Relaxed point defects in LaCrGe3 (P63/mmc)

Each is one defect in a periodic cell, named by the atoms that it adds and removes. Nearby atoms may have rearranged, and its site needn't be the most stable one. Unless it was free, the lattice is the bulk crystal's, which may come from another functional.

One interstitial H atom (Cr4Ge12HLa4, net moment 0.3 μB), relaxed in r2SCAN with the lattice free:
21
Lattice="-3.1188 -5.3747 -0.0129 3.0991 -5.3634 0.0039 0.0316 0.0095 11.991" pbc="T T T"
H -0.862 -9.137 -0.002
Ge -1.332 -6.426 1.478
Ge 1.247 -6.411 1.504
La -0.034 -3.585 1.474
Ge -0.013 -8.642 1.646
Cr 3.075 -5.402 3.008
La -0.048 -7.161 4.534
Ge -1.322 -4.329 4.467
Ge 1.239 -4.329 4.477
Ge -0.036 -2.132 4.479
Cr 3.061 -5.382 5.967
La -0.059 -3.59 7.438
Ge -0.055 -8.657 7.476
Ge -1.339 -6.438 7.476
Ge 1.238 -6.424 7.492
Cr 3.076 -5.391 8.988
Ge 1.207 -4.358 10.361
La -0.042 -7.18 10.479
Ge -1.324 -4.334 10.457
Ge -0.033 -2.118 10.475
Cr 3.048 -5.327 11.974
